Relaxed surfaces of HgCu6SrIn6O14 (R-3)

Miller indices refer to the conventional cell with roughly a = 8.9 Å, c = 17.4 Å. A slab's termination, or an adsorbate's site, needn't be the most stable one. Unless it was free, the lattice is the bulk crystal's, which may come from another functional.

A (12-32) slab (24 Cu, 4 Hg, 24 In, 56 O and 4 Sr atoms), relaxed in PBEsol:
112
Lattice="11.814 0 0 -3.5242 12.2482 0 0 0 25.1879" pbc="T T F"
O 6.619 8.049 7.829
O 0.659 12.013 7.804
O -1.835 10.174 7.95
O 10.01 3.068 7.955
O 0.925 4.728 8.01
O 3.8 6.453 7.952
O 7.111 1.23 8.054
Sr 7.614 10.155 8.21
Cu 4.819 5.001 8.299
Cu 7.513 6.63 8.437
In 5.066 1.523 8.531
In -1.103 4.982 8.496
Cu -0.971 8.71 8.498
Hg 1.582 10.354 8.536
In 7.997 3.076 8.568
Cu 1.815 3.275 8.649
O 5.82 3.52 8.604
In 1.844 6.501 8.638
In 4.743 8.235 8.602
Cu 4.293 11.912 8.58
In -1.341 12.051 8.626
Cu 11.017 1.725 8.676
O -0.298 7.052 8.926
O 5.182 10.385 8.939
O 8.58 5.25 8.953
O 2.555 8.619 9.011
O 0.104 0.205 9.105
O 2.862 1.838 9.078
O 5.082 1.144 10.636
O -0.985 4.889 10.638
O 8.19 3.071 10.697
O 4.858 8.239 10.747
O 7.624 9.984 10.694
O 1.891 6.455 10.776
O -1.201 11.699 10.76
Sr 5.788 3.453 11.096
In 5.515 10.358 11.072
Cu 2.449 11.91 11.142
Cu 9.117 1.615 11.246
In 8.727 5.1 11.198
In -0.257 6.902 11.155
In 2.755 8.442 11.236
Cu -0.221 10.232 11.191
In -3.355 11.882 11.231
In 3.068 1.412 11.295
Hg -0.031 3.23 11.334
Cu 8.486 8.522 11.337
Cu 2.595 4.896 11.377
Cu 5.864 6.907 11.465
O 0.668 8.746 11.674
O 3.42 10.492 11.712
O 9.881 0.045 11.759
O 9.476 7.06 11.808
O 0.966 1.567 11.92
O 3.506 3.429 11.872
O 6.789 5.452 11.983
O -0.087 6.172 13.205
O 3.196 8.195 13.316
O 5.735 10.057 13.268
O 9.039 4.564 13.38
O -3.18 11.579 13.429
O 3.282 1.132 13.476
O 6.033 2.878 13.514
Cu 0.838 4.717 13.723
Cu 4.107 6.728 13.811
Cu 10.029 3.102 13.851
Hg 6.732 8.394 13.854
Cu -2.416 10.008 13.942
In 3.634 10.212 13.893
Cu 6.923 1.392 13.997
In 3.947 3.182 13.952
In 6.958 4.722 14.033
In 9.788 6.524 13.99
Cu 0.728 11.962 14.046
In 6.532 11.99 13.957
In 1.186 1.266 14.116
Sr 0.913 8.171 14.092
O 1.843 3.385 14.441
O 4.811 5.169 14.411
O 4.378 12.173 14.427
O 10.891 1.639 14.494
O 7.686 6.734 14.55
O -1.489 8.553 14.491
O 1.619 10.48 14.552
O 3.839 9.786 16.11
O 6.598 11.419 16.083
O 1.519 1.238 16.249
O 4.146 3.004 16.177
O 9.935 6.374 16.235
O 7 4.572 16.262
In 4.858 5.122 16.55
Cu 4.886 8.349 16.539
Cu 7.499 9.898 16.512
In 1.958 3.389 16.586
O 0.881 8.104 16.584
In -1.295 8.548 16.62
In 4.518 11.821 16.561
Cu -1.116 11.96 16.608
Hg 5.119 1.27 16.651
Cu 7.672 2.914 16.69
In 7.805 6.641 16.692
In 1.635 10.101 16.657
Cu -0.812 4.993 16.751
Cu 1.882 6.622 16.889
Sr 10.901 1.469 16.977
O -0.41 10.393 17.134
O 8.536 1.45 17.238
O 2.902 5.171 17.236
O 5.776 6.896 17.178
O 8.506 8.556 17.232
O 0.083 3.575 17.359
O 2.518 11.859 17.384
